Relaxed structures: Al0.6875Ga0.3125As0.6875P0.3125/GaAs on GaAs(110)

Each layer is strained to the substrate's lattice, and an alloy is one quasirandom cell.

A superlattice of the two layers (Al22As54Ga42P10), relaxed in r2SCAN:
128
Lattice="7.9917 0 0 0 11.302 0 0 0 31.7254" pbc="T T T"
As 2.013 4.244 0.983
P 5.977 4.236 1.007
Al 4.043 5.637 1.017
Al 7.943 5.587 0.975
As 2.014 9.891 0.998
P 5.976 9.884 0.991
Al 7.94 11.236 0.995
Al 4.046 11.29 1.03
P 4.022 1.426 2.935
As 7.97 1.43 2.927
Al 2.044 2.768 2.929
P 4.02 7.045 2.936
As 7.971 7.045 2.93
Ga 2.044 8.4 2.941
Ga 5.952 8.458 2.901
Al 5.952 2.851 2.952
Al 4.003 0.038 4.865
As 2.01 4.239 4.89
P 5.98 4.236 4.9
Al 7.938 5.604 4.899
Ga 4.049 5.652 4.869
As 2.018 9.885 4.896
As 5.976 9.889 4.892
Ga 7.986 11.287 4.895
As 4.02 1.419 6.886
As 7.971 1.42 6.888
Al 2.009 2.811 6.88
Al 5.985 2.889 6.874
As 7.973 7.048 6.882
As 4.013 7.051 6.886
Al 2.002 8.452 6.878
Ga 5.986 8.504 6.912
As 2.012 4.24 8.859
P 5.981 4.234 8.853
Al 4.044 5.634 8.883
Al 7.945 5.594 8.853
As 2.015 9.888 8.856
P 5.98 9.884 8.854
Al 7.943 11.245 8.855
Al 4.047 11.292 8.884
P 4.024 1.422 10.795
As 7.971 1.426 10.8
Al 2.045 2.764 10.804
Al 5.953 2.847 10.801
P 4.021 7.048 10.797
As 7.97 7.047 10.809
Ga 2.043 8.403 10.809
Ga 5.953 8.461 10.766
Al 4 0.037 12.729
P 5.977 4.236 12.743
Ga 4.045 5.653 12.731
As 2.013 4.24 12.76
Al 7.941 5.596 12.772
As 2.021 9.886 12.763
As 5.974 9.887 12.758
Ga 7.989 11.278 12.767
As 4.004 1.431 14.74
As 7.985 1.433 14.741
Al 5.988 2.867 14.699
As 4 7.055 14.744
As 7.987 7.051 14.746
Al 2.005 2.833 14.759
Al 1.998 8.467 14.751
Ga 5.992 8.477 14.761
Ga 3.997 0.011 16.742
Ga 7.99 0.019 16.745
As 5.998 4.241 16.734
As 1.996 9.896 16.741
As 1.995 4.244 16.758
Ga 3.998 5.654 16.752
Ga 7.99 5.665 16.762
As 5.996 9.899 16.754
As 0 1.421 18.75
As 3.995 1.42 18.744
Ga 5.993 2.832 18.739
As 3.994 7.076 18.744
Ga 1.998 8.494 18.749
Ga 1.997 2.836 18.755
As 0.001 7.078 18.755
Ga 5.993 8.486 18.752
Ga 3.996 0.01 20.746
Ga 7.991 0.009 20.747
As 5.993 4.245 20.74
Ga -0.001 5.66 20.748
Ga 3.995 5.661 20.744
As 1.998 9.899 20.75
As 1.998 4.247 20.751
As 5.993 9.898 20.75
As 3.996 1.421 22.746
As 7.99 1.421 22.745
Ga 1.998 2.834 22.747
Ga 5.993 2.836 22.745
As 3.996 7.071 22.745
As 7.99 7.071 22.746
Ga 1.998 8.484 22.746
Ga 5.993 8.485 22.749
Ga 3.996 0.009 24.746
Ga 7.99 0.008 24.743
As 1.997 4.247 24.743
As 5.992 4.245 24.749
Ga 3.995 5.66 24.746
Ga 7.99 5.658 24.743
As 1.997 9.898 24.743
As 5.992 9.896 24.75
As 0 1.423 26.739
As 3.993 1.421 26.746
Ga 1.997 2.838 26.741
As 0 7.072 26.738
As 3.993 7.07 26.747
Ga 1.997 8.488 26.743
Ga 5.993 8.483 26.75
Ga 5.993 2.834 26.753
Ga 3.998 0.01 28.744
Ga 7.987 0.018 28.738
As 1.995 4.244 28.743
Ga 3.998 5.66 28.748
Ga 7.988 5.668 28.739
As 1.995 9.898 28.745
As 5.995 9.9 28.747
As 5.995 4.246 28.757
Ga 2.001 2.811 30.73
As 7.975 7.067 30.746
Ga 2.001 8.469 30.736
As 4.01 1.408 30.754
As 7.976 1.407 30.753
Ga 5.989 2.856 30.777
As 4.011 7.068 30.753
Ga 5.989 8.514 30.764
